Relaxed point defects in BeGaPTe (R3m)

Each is one defect in a periodic cell, named by the atoms that it adds and removes. Nearby atoms may have rearranged, and its site needn't be the most stable one. Unless it was free, the lattice is the bulk crystal's, which may come from another functional.

One P vacancy (Be12Ga12P11Te12, charge -3), loosely relaxed in r2SCAN+rVV10:
47
Lattice="-7.822 2.258 -6.3969 -1.9555 -7.9031 -6.3969 -9.7776 1.129 6.3969" pbc="T T T"
Be -9.828 -5.671 -10.683
Ga -9.739 -3.529 -10.148
Te -9.777 -3.404 -7.37
Te -13.66 -3.38 -7.312
Te -5.862 -3.386 -7.322
Te -3.818 -6.84 -7.187
Te -7.837 0.114 -7.191
Be -3.933 -4.559 -6.42
Be -15.635 -4.467 -6.425
Be -11.695 -4.54 -6.42
Be -7.835 -4.524 -6.442
Be -9.741 -1.167 -6.433
Be -5.919 -1.126 -6.423
P -11.721 -4.58 -4.261
P -15.587 -4.535 -4.29
P -7.804 -4.508 -4.289
P -3.878 -4.504 -4.283
P -9.824 -1.168 -4.289
P -13.688 -1.132 -4.267
P -5.843 -1.106 -4.287
Ga -5.966 1.234 -3.755
Ga -9.711 1.167 -3.738
Ga -5.829 -5.653 -3.611
Ga -15.667 -2.271 -3.599
Ga -11.731 -2.316 -3.582
Ga -3.942 -2.272 -3.599
Ga -7.809 -2.225 -3.607
Ga -13.737 1.154 -3.582
Ga -13.687 -5.651 -3.453
Ga -9.731 -5.622 -3.459
Te -5.882 1.139 -0.976
Te -11.734 -2.273 -0.899
Te -7.802 -2.236 -0.913
Te -3.893 -2.246 -0.911
Te -13.705 1.138 -0.897
Te -9.803 1.117 -0.947
Te -9.843 -5.68 -0.812
Be -9.733 -3.4 -0.026
Be -5.842 -3.373 -0.016
Be -11.728 0.005 -0.006
Be -7.826 0.047 -0.027
Be -3.925 0.054 -0.038
P -9.768 -3.329 2.111
P -11.738 0 2.146
P -7.871 0.04 2.132
P -3.968 -0.025 2.106
Ga -9.784 -1.121 2.94

One P vacancy (Be12Ga12P11Te12, charge +1), loosely relaxed in r2SCAN+rVV10:
47
Lattice="-7.822 2.258 -6.3969 -1.9555 -7.9031 -6.3969 -9.7776 1.129 6.3969" pbc="T T T"
Ga -9.943 -3.751 -10.021
Te -13.705 -3.376 -7.271
Te -9.821 -3.395 -7.305
Te -3.941 -6.739 -7.246
Te -5.89 -3.372 -7.246
Te -7.825 0.013 -7.203
Be -15.637 -4.525 -6.393
Be -11.738 -4.499 -6.369
Be -7.873 -4.463 -6.387
Be -3.926 -4.473 -6.383
Be -9.788 -1.112 -6.38
P -3.925 -4.558 -4.265
P -15.592 -4.489 -4.247
P -7.882 -4.496 -4.245
P -11.707 -4.448 -4.225
P -17.698 -1.267 -4.217
P -5.839 -1.228 -4.245
P -13.7 -1.113 -4.245
P -9.738 -0.97 -4.247
Ga -5.916 -5.598 -3.555
Ga -9.617 1.423 -3.595
Ga -9.813 -5.671 -3.534
Ga -13.617 -5.642 -3.537
Ga -3.841 -2.328 -3.517
Ga -15.668 -2.226 -3.504
Ga -11.703 -2.16 -3.509
Ga -7.879 -2.238 -3.515
Ga -13.671 1.13 -3.52
Ga -5.438 0.861 -3.359
Te -7.845 -2.265 -0.852
Te -3.921 -2.254 -0.862
Te -11.736 -2.239 -0.851
Te -13.681 1.13 -0.854
Te -9.765 1.173 -0.893
Te -9.796 -5.646 -0.812
Te -5.916 1.153 -0.832
Be -11.777 -6.734 -0.138
Be -9.794 -3.381 0.045
Be -5.883 -3.386 0.011
Be -15.623 0.013 0.02
Be -11.714 0.016 -0.006
Be -7.875 -0.016 0.017
Be -3.922 0.001 0.005
P -3.918 0.048 2.136
P -11.703 0.003 2.151
P -7.833 -0.041 2.165
Ga -9.805 -1.217 2.869

One P vacancy (Be12Ga12P11Te12, charge -1), loosely relaxed in r2SCAN+rVV10:
47
Lattice="-7.822 2.258 -6.3969 -1.9555 -7.9031 -6.3969 -9.7776 1.129 6.3969" pbc="T T T"
Ga -10.077 -3.711 -9.976
Te -13.686 -3.391 -7.25
Te -5.892 -3.428 -7.282
Te -3.877 -6.777 -7.189
Te -9.8 -3.365 -7.238
Te -7.795 -0.043 -7.244
Be -7.872 -4.557 -6.389
Be -3.923 -4.484 -6.355
Be -5.829 -1.196 -6.367
Be -13.686 -1.126 -6.38
Be -15.615 -4.538 -6.344
Be -11.714 -4.502 -6.334
Be -9.771 -1.106 -6.314
P -15.777 -4.577 -4.217
P -7.89 -4.544 -4.235
P -3.97 -4.455 -4.226
P -11.755 -4.444 -4.189
P -17.736 -1.281 -4.211
P -5.85 -1.193 -4.24
P -13.689 -1.132 -4.237
P -9.69 -0.919 -4.19
P -11.585 2.269 -4.217
Ga -6.296 1.101 -3.737
Ga -5.905 -5.627 -3.558
Ga -15.694 -2.307 -3.559
Ga -7.839 -2.268 -3.566
Ga -9.173 1.601 -3.621
Ga -9.84 -5.688 -3.542
Ga -13.744 -5.61 -3.527
Ga -3.89 -2.229 -3.532
Ga -11.657 -2.142 -3.52
Ga -13.585 1.135 -3.534
Te -7.835 -2.272 -0.853
Te -13.667 1.115 -0.852
Te -5.883 1.114 -0.922
Te -9.691 1.189 -0.903
Te -9.772 -5.667 -0.809
Te -11.725 -2.237 -0.84
Te -3.898 -2.239 -0.848
Be -11.672 0.037 -0.012
Be -7.795 0.007 0.028
Be -9.791 -3.393 0.059
Be -3.918 0.021 0.05
P -7.791 -0.06 2.179
P -11.684 0.027 2.15
Ga -9.787 -1.238 2.834
Be -9.739 1.069 6.299

One P vacancy (Be12Ga12P11Te12, charge +2, atomic moments summing to 0.4 μB), relaxed in r2SCAN+rVV10:
47
Lattice="-7.822 2.258 -6.3969 -1.9555 -7.9031 -6.3969 -9.7776 1.129 6.3969" pbc="T T T"
Ga -9.79 -2.999 -9.785
Te -13.697 -3.387 -7.256
Te -3.946 -6.754 -7.24
Te -9.792 -3.419 -7.23
Te -5.865 -3.385 -7.25
Te -7.825 -0.04 -7.24
Be -15.633 -4.534 -6.395
Be -11.769 -4.53 -6.378
Be -7.801 -4.504 -6.378
Be -13.704 -1.138 -6.378
Be -9.803 -1.122 -6.386
P -15.62 -4.486 -4.256
P -3.966 -4.504 -4.266
P -5.883 -1.184 -4.264
P -17.562 -1.12 -4.256
P -9.781 -1.148 -4.258
P -11.731 -4.512 -4.238
P -7.828 -4.523 -4.244
P -13.685 -1.127 -4.244
Ga -13.667 -5.659 -3.533
Ga -5.893 -5.662 -3.503
Ga -9.78 -5.646 -3.538
Ga -11.746 -2.26 -3.514
Ga -7.846 -2.278 -3.506
Ga -3.902 -2.254 -3.504
Ga -15.618 -2.242 -3.492
Ga -13.697 1.118 -3.515
Ga -9.864 1.077 -3.51
Ga -5.545 0.929 -3.393
Te -11.732 -2.251 -0.857
Te -7.824 -2.265 -0.862
Te -3.929 -2.267 -0.854
Te -13.684 1.127 -0.857
Te -9.774 1.132 -0.87
Te -9.765 -5.637 -0.834
Te -5.904 1.134 -0.835
Be -13.672 -3.361 0.002
Be -9.787 -3.366 0.002
Be -15.615 0.002 0.004
Be -11.735 0 0.008
Be -7.852 -0.024 0.019
Be -3.919 -0.022 0.009
P -3.926 0.004 2.137
P -11.742 -0.004 2.15
P -7.816 0.002 2.158
Ga -9.778 -1.099 2.863
Be -9.789 1.123 5.999

One P vacancy (Be12Ga12P11Te12, charge -2, atomic moments summing to 0.6 μB), loosely relaxed in r2SCAN+rVV10:
47
Lattice="-7.822 2.258 -6.3969 -1.9555 -7.9031 -6.3969 -9.7776 1.129 6.3969" pbc="T T T"
Be -9.702 -5.606 -11.372
Ga -9.827 -3.59 -10.201
Te -9.795 -3.419 -7.39
Te -13.672 -3.385 -7.283
Te -5.889 -3.401 -7.292
Te -3.826 -6.826 -7.16
Te -7.824 0.101 -7.159
Be -15.632 -4.485 -6.381
Be -11.696 -4.534 -6.407
Be -7.878 -4.548 -6.43
Be -3.951 -4.535 -6.409
Be -9.741 -1.173 -6.443
Be -5.902 -1.155 -6.41
P -15.623 -4.534 -4.253
P -7.852 -4.535 -4.259
P -3.919 -4.476 -4.276
P -5.839 -1.156 -4.278
P -13.681 -1.125 -4.257
P -9.772 -1.144 -4.297
P -11.726 -4.531 -4.24
Ga -9.621 1.222 -3.758
Ga -6.063 1.187 -3.805
Ga -5.857 -5.622 -3.585
Ga -15.665 -2.272 -3.572
Ga -7.801 -2.262 -3.587
Ga -3.907 -2.251 -3.565
Ga -13.692 -5.632 -3.45
Ga -11.718 -2.261 -3.54
Ga -13.684 1.142 -3.544
Ga -9.789 -5.65 -3.434
Te -9.762 1.138 -0.973
Te -5.903 1.13 -0.991
Te -11.731 -2.262 -0.864
Te -7.812 -2.246 -0.887
Te -3.893 -2.248 -0.886
Te -13.693 1.133 -0.867
Te -9.875 -5.701 -0.704
Be -9.744 -3.391 0.02
Be -5.85 -3.378 -0.007
Be -11.709 0.016 -0.013
Be -7.82 0.04 -0.009
Be -3.931 0.054 -0.047
P -9.782 -3.361 2.148
P -3.921 0.016 2.099
P -11.703 0.021 2.15
P -7.834 0.015 2.158
Ga -9.773 -1.135 2.946

One Te vacancy (Be12Ga12P12Te11, charge +2), relaxed in r2SCAN+rVV10:
47
Lattice="-7.822 2.258 -6.3969 -1.9555 -7.9031 -6.3969 -9.7776 1.129 6.3969" pbc="T T T"
P -9.755 -5.633 -10.595
Ga -9.809 -3.37 -9.91
Te -3.884 -6.75 -7.277
Te -13.716 -3.359 -7.28
Te -7.786 0.012 -7.276
Te -9.786 -3.38 -7.25
Te -5.871 -3.391 -7.249
Be -11.741 -4.516 -6.395
Be -7.828 -4.518 -6.398
Be -3.924 -4.51 -6.363
Be -13.668 -1.118 -6.368
Be -9.771 -1.12 -6.392
Be -5.866 -1.145 -6.364
Be -15.314 -4.709 -6.231
Be -8.141 2.074 -6.226
P -9.773 -1.114 -4.259
P -11.718 2.252 -4.258
P -15.666 -4.508 -4.2
P -11.757 -4.498 -4.237
P -7.809 -4.508 -4.239
P -3.924 -4.513 -4.239
P -17.602 -1.151 -4.2
P -13.681 -1.123 -4.242
P -5.869 -1.144 -4.239
Ga -9.779 -5.65 -3.896
Ga -5.859 -5.67 -3.557
Ga -11.712 -2.228 -3.552
Ga -7.839 -2.238 -3.555
Ga -13.69 -5.674 -3.536
Ga -3.922 -2.265 -3.511
Ga -15.616 -2.242 -3.511
Ga -13.652 1.133 -3.549
Ga -9.776 1.13 -3.511
Ga -5.868 1.091 -3.513
Te -11.749 -2.287 -0.879
Te -7.814 -2.299 -0.88
Te -3.901 -2.254 -0.857
Te -13.721 1.131 -0.877
Te -9.786 1.123 -0.859
Te -5.862 1.121 -0.854
Be -11.741 -0.005 0.001
Be -7.823 -0.008 0
Be -3.901 -0.001 0.006
Be -9.782 -3.007 0.166
P -11.755 -0.011 2.136
P -7.82 -0.033 2.158
Ga -9.806 -1.113 2.86

One Te vacancy (Be12Ga12P12Te11, charge -2), loosely relaxed in r2SCAN+rVV10:
47
Lattice="-7.822 2.258 -6.3969 -1.9555 -7.9031 -6.3969 -9.7776 1.129 6.3969" pbc="T T T"
P -9.71 -5.66 -10.643
Ga -9.744 -3.391 -9.953
Te -5.902 -3.414 -7.264
Te -9.825 -3.337 -7.27
Te -7.737 0.073 -7.317
Te -3.654 -6.796 -7.238
Te -13.916 -3.38 -7.235
Be -11.849 -4.468 -6.392
Be -7.886 -4.522 -6.361
Be -5.863 -1.151 -6.398
Be -9.722 -1.057 -6.386
Be -18.847 -4.405 -6.329
Be -16.209 -4.391 -6.269
P -11.747 -4.462 -4.27
P -3.912 -4.522 -4.255
P -13.738 -1.065 -4.261
P -15.647 -4.545 -4.188
P -7.878 -4.493 -4.23
P -9.782 -1.122 -4.248
P -5.853 -1.115 -4.247
P -11.725 2.286 -4.231
Ga -3.885 -2.252 -3.562
Ga -9.755 1.14 -3.562
Ga -13.643 -5.63 -3.524
Ga -5.913 -5.592 -3.52
Ga -15.676 -2.264 -3.55
Ga -11.805 -2.216 -3.532
Ga -7.796 -2.248 -3.515
Ga -13.761 1.204 -3.534
Ga -5.842 1.119 -3.439
Ga -9.848 -5.25 -2.893
Te -11.703 -2.277 -0.887
Te -3.901 -2.238 -0.871
Te -9.774 1.16 -0.877
Te -7.931 -2.359 -0.849
Te -5.839 1.076 -0.789
Te -13.742 1.217 -0.839
Be -9.673 -4.523 -0.416
Be -13.668 -3.38 -0.022
Be -5.91 -3.356 -0.01
Be -11.765 0.014 -0.032
Be -3.779 0.028 0.028
Be -7.865 -0.004 0.132
P -9.781 -3.548 1.884
P -11.712 -0.004 2.116
P -7.861 0.181 2.278
Ga -9.721 -1.218 2.709

One Te vacancy (Be12Ga12P12Te11, charge +1, atomic moments summing to 0.4 μB), relaxed in r2SCAN+rVV10:
47
Lattice="-7.822 2.258 -6.3969 -1.9555 -7.9031 -6.3969 -9.7776 1.129 6.3969" pbc="T T T"
P -9.757 -5.632 -10.629
Ga -9.803 -3.373 -9.917
Te -3.887 -6.753 -7.299
Te -13.71 -3.365 -7.283
Te -9.786 -3.386 -7.257
Te -5.878 -3.397 -7.254
Te -7.791 0.01 -7.297
Be -11.728 -4.528 -6.375
Be -7.843 -4.527 -6.374
Be -3.921 -4.514 -6.375
Be -13.677 -1.123 -6.372
Be -9.769 -1.124 -6.395
Be -5.868 -1.142 -6.377
Be -15.383 -4.669 -6.283
Be -8.07 2.115 -6.292
P -9.771 -1.128 -4.261
P -11.729 2.258 -4.26
P -15.67 -4.507 -4.227
P -11.703 -4.534 -4.234
P -7.857 -4.538 -4.231
P -3.924 -4.512 -4.247
P -17.602 -1.157 -4.229
P -13.677 -1.12 -4.244
P -5.869 -1.144 -4.249
Ga -13.664 -5.647 -3.573
Ga -5.886 -5.641 -3.569
Ga -11.721 -2.269 -3.574
Ga -7.826 -2.28 -3.567
Ga -13.696 1.146 -3.57
Ga -3.91 -2.259 -3.528
Ga -15.617 -2.243 -3.522
Ga -9.784 1.124 -3.531
Ga -5.871 1.097 -3.522
Ga -9.777 -5.646 -3.314
Te -11.75 -2.282 -0.89
Te -7.814 -2.288 -0.882
Te -3.902 -2.254 -0.862
Te -13.719 1.13 -0.887
Te -9.778 1.128 -0.874
Te -5.866 1.123 -0.861
Be -11.736 0 -0.01
Be -7.827 0.013 0.019
Be -3.902 0.004 0.002
Be -9.781 -3.083 0.112
P -11.741 -0.007 2.125
P -7.824 0.035 2.16
Ga -9.766 -1.108 2.824

One Te vacancy (Be12Ga12P12Te11, charge -1, atomic moments summing to 0.5 μB), loosely relaxed in r2SCAN+rVV10:
47
Lattice="-7.822 2.258 -6.3969 -1.9555 -7.9031 -6.3969 -9.7776 1.129 6.3969" pbc="T T T"
P -9.754 -5.617 -10.675
Ga -9.78 -3.381 -9.914
Te -3.85 -6.75 -7.305
Te -13.747 -3.4 -7.256
Te -5.902 -3.404 -7.268
Te -7.775 0.103 -7.274
Te -9.801 -3.365 -7.241
Be -15.832 -4.417 -6.51
Be -3.923 -4.507 -6.396
Be -13.698 -1.145 -6.387
Be -9.742 -1.085 -6.387
Be -5.876 -1.132 -6.403
Be -11.731 -4.544 -6.295
Be -7.861 -4.542 -6.34
P -15.702 -4.491 -4.344
P -3.908 -4.512 -4.255
P -9.767 -1.137 -4.251
P -5.871 -1.129 -4.259
P -11.734 2.261 -4.259
P -7.869 -4.561 -4.202
P -13.673 -1.151 -4.25
P -17.613 -1.134 -4.24
P -11.63 -4.593 -4.148
Ga -13.684 -5.6 -3.615
Ga -5.879 -5.619 -3.554
Ga -15.649 -2.26 -3.554
Ga -11.722 -2.316 -3.554
Ga -7.809 -2.307 -3.555
Ga -3.905 -2.247 -3.554
Ga -13.718 1.119 -3.573
Ga -9.765 1.136 -3.568
Ga -5.868 1.131 -3.538
Ga -9.665 -5.767 -2.849
Te -11.725 -2.281 -0.862
Te -7.873 -2.343 -0.865
Te -3.908 -2.257 -0.87
Te -9.77 1.131 -0.879
Te -5.861 1.104 -0.868
Te -13.727 1.172 -0.885
Be -11.592 -6.64 -0.015
Be -11.747 0.013 -0.017
Be -7.839 -0.039 0.024
Be -3.867 0.012 0.002
Be -9.823 -3.46 0.056
P -11.736 0.008 2.12
P -7.822 0.028 2.15
Ga -9.745 -1.114 2.825

One Be vacancy (Be11Ga12P12Te12, charge -2), loosely relaxed in r2SCAN+rVV10:
47
Lattice="-7.822 2.258 -6.3969 -1.9555 -7.9031 -6.3969 -9.7776 1.129 6.3969" pbc="T T T"
P -9.788 -5.652 -10.734
Ga -9.768 -3.46 -9.939
Te -13.677 -3.388 -7.262
Te -5.86 -3.384 -7.267
Te -3.845 -6.826 -7.245
Te -9.775 -3.383 -7.245
Te -7.836 0.086 -7.245
Be -3.923 -4.577 -6.411
Be -15.675 -4.471 -6.408
Be -11.722 -4.516 -6.362
Be -7.811 -4.508 -6.385
Be -13.679 -1.124 -6.386
Be -9.726 -1.113 -6.397
Be -5.928 -1.109 -6.415
P -15.662 -4.518 -4.263
P -3.897 -4.525 -4.257
P -17.609 -1.142 -4.263
P -5.87 -1.112 -4.26
P -11.736 -4.528 -4.228
P -7.815 -4.512 -4.25
P -13.688 -1.13 -4.245
P -9.779 -1.12 -4.244
P -11.723 2.249 -4.245
Ga -13.723 -5.631 -3.458
Ga -9.758 -5.637 -3.452
Ga -5.854 -5.645 -3.545
Ga -15.656 -2.266 -3.54
Ga -11.725 -2.266 -3.522
Ga -3.916 -2.258 -3.542
Ga -7.814 -2.248 -3.542
Ga -13.691 1.138 -3.527
Ga -9.719 1.159 -3.528
Ga -5.925 1.173 -3.541
Te -11.73 -2.265 -0.851
Te -3.906 -2.257 -0.861
Te -7.818 -2.247 -0.862
Te -13.698 1.137 -0.855
Te -9.83 -5.676 -0.846
Te -9.789 1.124 -0.841
Te -5.86 1.131 -0.847
Be -9.755 -3.436 -0.011
Be -11.746 -0.004 0.033
Be -7.816 0.012 0.033
Be -3.87 0.036 -0.001
P -11.735 0.002 2.166
P -7.834 0 2.167
Ga -9.787 -1.163 2.939

One Be vacancy (Be11Ga12P12Te12, charge -1, atomic moments summing to 0.6 μB), loosely relaxed in r2SCAN+rVV10:
47
Lattice="-7.822 2.258 -6.3969 -1.9555 -7.9031 -6.3969 -9.7776 1.129 6.3969" pbc="T T T"
P -9.758 -5.635 -10.66
Ga -9.768 -3.399 -9.943
Te -13.683 -3.386 -7.261
Te -9.783 -3.397 -7.253
Te -5.876 -3.394 -7.258
Te -3.833 -6.82 -7.22
Te -7.826 0.091 -7.221
Be -3.933 -4.569 -6.413
Be -15.666 -4.489 -6.396
Be -11.734 -4.526 -6.376
Be -7.833 -4.521 -6.377
Be -13.686 -1.128 -6.387
Be -9.735 -1.121 -6.424
Be -5.925 -1.122 -6.416
P -3.907 -4.512 -4.259
P -9.775 -1.132 -4.266
P -5.864 -1.129 -4.262
P -15.631 -4.52 -4.248
P -11.728 -4.525 -4.227
P -7.832 -4.521 -4.227
P -17.594 -1.122 -4.246
P -13.687 -1.129 -4.244
Ga -9.758 1.143 -3.584
Ga -13.698 -5.642 -3.454
Ga -5.858 -5.641 -3.537
Ga -15.651 -2.267 -3.525
Ga -11.728 -2.26 -3.525
Ga -7.816 -2.251 -3.536
Ga -3.902 -2.25 -3.545
Ga -13.691 1.134 -3.53
Ga -5.869 1.139 -3.549
Ga -9.781 -5.65 -3.439
Te -11.733 -2.266 -0.856
Te -7.819 -2.255 -0.863
Te -3.909 -2.255 -0.87
Te -13.7 1.135 -0.86
Te -9.776 1.131 -0.88
Te -5.88 1.132 -0.858
Te -9.831 -5.676 -0.785
Be -9.766 -3.42 0.004
Be -11.745 -0.003 0.001
Be -7.832 0.004 0.02
Be -3.883 0.037 -0.028
P -11.715 0.011 2.148
P -3.915 0.006 2.13
P -7.832 0.007 2.169
Ga -9.784 -1.145 2.943

One Ga vacancy (Be12Ga11P12Te12, charge -3), relaxed in r2SCAN+rVV10:
47
Lattice="-7.822 2.258 -6.3969 -1.9555 -7.9031 -6.3969 -9.7776 1.129 6.3969" pbc="T T T"
P -9.813 -5.667 -10.613
Ga -9.753 -3.397 -9.912
Te -3.891 -6.787 -7.253
Te -13.698 -3.404 -7.276
Te -5.856 -3.381 -7.266
Te -7.82 0.014 -7.259
Te -9.777 -3.401 -7.234
Be -19.472 -4.475 -6.355
Be -15.725 -4.463 -6.368
Be -13.704 -1.146 -6.381
Be -9.758 -1.13 -6.365
Be -11.765 -4.516 -6.295
Be -7.792 -4.504 -6.301
P -11.597 -4.64 -4.193
P -7.915 -4.573 -4.206
P -15.639 -4.521 -4.227
P -3.883 -4.53 -4.24
P -9.783 -1.173 -4.231
P -17.593 -1.132 -4.228
P -13.665 -1.12 -4.247
P -5.858 -1.107 -4.236
P -11.768 2.27 -4.227
Ga -13.612 -5.585 -3.59
Ga -5.929 -5.571 -3.585
Ga -11.758 -2.399 -3.612
Ga -7.785 -2.354 -3.583
Ga -15.618 -2.251 -3.555
Ga -3.892 -2.254 -3.557
Ga -13.819 1.171 -3.609
Ga -9.827 1.095 -3.522
Ga -5.864 1.148 -3.517
Te -9.787 -5.652 -0.972
Te -11.712 -2.278 -0.885
Te -7.831 -2.268 -0.877
Te -3.909 -2.257 -0.864
Te -13.692 1.154 -0.883
Te -9.788 1.12 -0.846
Te -5.879 1.126 -0.839
Be -9.768 -3.486 0.027
Be -13.661 -3.389 0.016
Be -15.629 0.022 0.019
Be -11.758 -0.018 0.014
Be -3.899 0.015 0.035
Be -7.837 -0.036 0.101
P -11.718 0.006 2.157
P -7.858 0.17 2.203
Ga -9.685 -1.104 2.8

One Ga vacancy (Be12Ga11P12Te12, charge -2, atomic moments summing to 0.6 μB), relaxed in r2SCAN+rVV10:
47
Lattice="-7.822 2.258 -6.3969 -1.9555 -7.9031 -6.3969 -9.7776 1.129 6.3969" pbc="T T T"
P -9.793 -5.659 -10.647
Ga -9.754 -3.4 -9.924
Te -3.898 -6.788 -7.266
Te -7.821 0.016 -7.266
Te -13.692 -3.408 -7.241
Te -9.806 -3.392 -7.245
Te -5.885 -3.404 -7.225
Be -15.719 -4.481 -6.38
Be -7.869 -4.545 -6.35
Be -3.896 -4.53 -6.381
Be -13.714 -1.145 -6.371
Be -9.762 -1.126 -6.369
Be -5.869 -1.118 -6.38
Be -11.764 -4.536 -6.295
P -11.571 -4.634 -4.189
P -15.629 -4.524 -4.232
P -7.803 -4.509 -4.226
P -3.888 -4.523 -4.238
P -9.792 -1.16 -4.231
P -17.592 -1.121 -4.231
P -13.677 -1.127 -4.231
P -5.853 -1.116 -4.237
P -11.764 2.252 -4.231
Ga -13.597 -5.589 -3.594
Ga -11.762 -2.396 -3.602
Ga -13.821 1.165 -3.599
Ga -5.884 -5.628 -3.528
Ga -15.635 -2.26 -3.548
Ga -7.81 -2.287 -3.528
Ga -3.885 -2.252 -3.545
Ga -9.81 1.105 -3.531
Ga -5.861 1.146 -3.527
Te -9.752 -5.635 -0.993
Te -11.725 -2.272 -0.882
Te -3.913 -2.264 -0.859
Te -13.701 1.139 -0.882
Te -9.791 1.115 -0.856
Te -7.843 -2.255 -0.846
Te -5.883 1.104 -0.847
Be -11.66 -6.733 -0.011
Be -9.783 -3.477 0.018
Be -11.766 -0.019 0.012
Be -3.9 0.005 0.029
Be -7.85 -0.023 0.104
P -11.706 0.008 2.155
P -7.84 0.194 2.21
Ga -9.676 -1.09 2.803

One interstitial P atom (Be12Ga12P13Te12, charge +1), loosely relaxed in r2SCAN+rVV10:
49
Lattice="-7.822 2.258 -6.3969 -1.9555 -7.9031 -6.3969 -9.7776 1.129 6.3969" pbc="T T T"
P -9.732 -5.581 -10.588
Ga -9.789 -3.28 -9.879
Te -3.861 -6.76 -7.256
Te -13.675 -3.387 -7.251
Te -5.872 -3.358 -7.286
Te -9.77 -3.307 -7.212
Te -7.764 0.065 -7.231
Be -15.626 -4.491 -6.358
Be -7.82 -4.463 -6.368
Be -3.951 -4.534 -6.433
Be -19.5 -4.467 -6.33
Be -11.701 -4.456 -6.345
Be -9.696 -1.084 -6.255
P -4.103 -4.841 -4.337
P -13.684 -1.14 -4.258
P -6.057 -1.073 -4.27
P -15.624 -4.505 -4.228
P -7.84 -4.494 -4.228
P -11.665 -4.41 -4.214
P -11.713 2.164 -4.196
P -9.793 -1.073 -4.143
Ga -4.535 -2.664 -3.842
Ga -15.658 -2.24 -3.553
Ga -6.026 -5.804 -3.494
Ga -9.761 -5.603 -3.487
Ga -13.606 -5.447 -3.467
Ga -7.916 -2.265 -3.474
Ga -11.731 -2.192 -3.455
Ga -13.623 1.065 -3.47
Ga -9.703 1.186 -3.453
Ga -5.827 1.172 -3.479
P -2.539 -2.388 -2.932
Te -9.748 -5.597 -0.827
Te -11.743 -2.224 -0.77
Te -7.8 -2.21 -0.834
Te -13.662 1.139 -0.793
Te -9.737 1.174 -0.783
Te -5.826 1.181 -0.835
Te -3.817 -2.15 -0.706
Be -5.889 -3.398 -0.012
Be -9.754 -3.339 0.043
Be -15.645 0.018 -0.001
Be -7.753 0.045 0.041
Be -11.705 0.035 0.096
Be -3.871 0.116 0.078
P -9.762 -3.309 2.172
P -7.623 0.058 2.166
P -11.382 0.248 2.218
Ga -9.5 -1.049 2.884

One interstitial P atom (Be12Ga12P13Te12, charge +3), loosely relaxed in r2SCAN+rVV10:
49
Lattice="-7.822 2.258 -6.3969 -1.9555 -7.9031 -6.3969 -9.7776 1.129 6.3969" pbc="T T T"
P -9.774 -5.643 -10.66
Ga -9.732 -3.402 -9.845
Te -5.866 -3.389 -7.354
Te -3.894 -6.766 -7.254
Te -7.803 0.009 -7.254
Te -13.69 -3.439 -7.244
Te -9.757 -3.385 -7.221
Be -9.761 -1.114 -6.454
Be -15.668 -4.568 -6.399
Be -11.696 -4.53 -6.39
Be -7.752 -4.477 -6.422
P -15.634 -4.57 -4.27
P -11.692 -4.48 -4.259
P -7.736 -4.468 -4.26
P -3.991 -4.465 -4.264
P -13.753 -1.17 -4.302
P -5.856 -1.232 -4.267
P -9.954 -1.054 -4.328
P -11.756 2.062 -4.329
Ga -15.708 -2.301 -3.597
Ga -5.888 -5.995 -3.491
Ga -13.636 -5.576 -3.504
Ga -11.825 -2.26 -3.515
Ga -8.132 -2.106 -3.49
Ga -3.604 -2.082 -3.529
Ga -13.734 1.043 -3.514
Ga -9.739 1.149 -3.509
Ga -5.859 1.167 -3.457
Ga -9.801 -5.662 -3.443
P -5.863 -3.392 -3.233
Te -3.906 -2.255 -0.903
Te -11.757 -2.244 -0.867
Te -13.689 1.104 -0.869
Te -9.756 1.141 -0.895
Te -9.77 -5.641 -0.83
Te -7.865 -2.23 -0.846
Te -5.855 1.146 -0.832
Be -11.7 0.02 -0.052
Be -3.892 0.008 -0.058
Be -11.725 -6.77 0
Be -13.737 -3.359 -0.04
Be -9.832 -3.381 -0.003
Be -5.888 -3.399 -0.04
Be -15.642 -0.059 -0.041
Be -7.813 0.041 0.009
P -9.814 -3.359 2.127
P -7.767 0.013 2.141
P -11.544 0.104 2.077
Ga -9.686 -1.126 2.893

One interstitial P atom (Be12Ga12P13Te12, charge -1), loosely relaxed in r2SCAN+rVV10:
49
Lattice="-7.822 2.258 -6.3969 -1.9555 -7.9031 -6.3969 -9.7776 1.129 6.3969" pbc="T T T"
P -9.057 -5.263 -11.261
Ga -9.693 -3.38 -9.997
P -10.166 -5.904 -9.5
Te -3.905 -6.802 -7.3
Te -13.63 -3.409 -7.293
Te -9.718 -3.357 -7.253
Te -5.809 -3.389 -7.315
Te -7.812 -0.032 -7.295
Be -11.683 -4.552 -6.416
Be -15.586 -4.525 -6.416
Be -7.743 -4.503 -6.437
Be -13.671 -1.153 -6.4
Be -9.767 -1.136 -6.369
P -11.674 -4.577 -4.285
P -3.874 -4.57 -4.268
P -15.511 -4.536 -4.278
P -7.708 -4.483 -4.321
P -13.672 -1.155 -4.27
P -9.833 -1.236 -4.251
P -5.866 -1.118 -4.272
P -11.826 2.211 -4.249
Ga -9.643 -5.601 -3.674
Ga -13.619 -5.68 -3.57
Ga -5.818 -5.689 -3.551
Ga -11.759 -2.352 -3.557
Ga -15.611 -2.272 -3.587
Ga -7.806 -2.242 -3.553
Ga -13.756 1.102 -3.557
Ga -5.79 1.148 -3.591
Ga -3.939 -2.306 -3.524
Ga -10.1 0.908 -3.42
Te -9.625 -5.593 -1.066
Te -11.722 -2.307 -0.878
Te -3.906 -2.289 -0.862
Te -7.779 -2.244 -0.899
Te -13.691 1.112 -0.877
Te -5.777 1.115 -0.855
Te -9.891 1.029 -0.709
Be -11.627 -6.748 -0.374
Be -13.663 -3.427 -0.005
Be -9.725 -3.381 -0.025
Be -15.632 -0.01 -0.008
Be -7.797 0.013 -0.021
Be -3.879 -0.039 0.031
Be -11.815 -0.083 0.097
P -9.697 -3.313 2.114
P -7.817 0.031 2.109
P -11.769 -0.056 2.202
Ga -9.742 -1.103 2.829
